Relaxed crystal structures

CsSb(PO4)2 (P-3), relaxed in PBE:
{"group": "P-3", "cell": {"a": 4.923, "c": 9.454}, "sites": [["Cs", "1a", 0, 0, 0], ["Sb", "1b", 0, 0, 0.5], ["P", "2d", "1/3", "2/3", 0.3138], ["O", "2d", "1/3", "2/3", 0.1557], ["O", "6g", 0.0563, 0.3499, 0.3744]]}

CsUO2(PO4) (P4/nmm), relaxed in PBE:
{"group": "P4/nmm", "origin": 2, "cell": {"a": 7.077, "c": 7.548}, "sites": [["Cs", "2b", 0.75, 0.25, 0.5], ["P", "2a", 0.75, 0.25, 0], ["U", "2c", 0.25, 0.25, 0.1128], ["O", "2c", 0.25, 0.25, 0.3558], ["O", "2c", 0.25, 0.25, 0.8739], ["O", "8i", 0.25, 0.5737, 0.1227]]}

CsRhP (P4/nmm), relaxed in PBE:
{"group": "P4/nmm", "origin": 2, "cell": {"a": 4.001, "c": 12.127}, "sites": [["Rh", "2a", 0.75, 0.25, 0], ["P", "2c", 0.25, 0.25, 0.1029], ["Cs", "2c", 0.25, 0.25, 0.7215]]}

Cs3BP2 (Immm), relaxed in PBE:
{"group": "Immm", "cell": {"a": 5.601, "b": 8.181, "c": 10.23}, "sites": [["Cs", "2a", 0, 0, 0], ["Cs", "4j", 0.5, 0, 0.3024], ["B", "2c", 0.5, 0.5, 0], ["P", "4h", 0, 0.2179, 0.5]]}

CsPdP (P4/nmm), relaxed in PBE:
{"group": "P4/nmm", "origin": 2, "cell": {"a": 4.292, "c": 11.78}, "sites": [["Pd", "2a", 0.75, 0.25, 0], ["P", "2c", 0.25, 0.25, 0.0945], ["Cs", "2c", 0.25, 0.25, 0.7337]]}
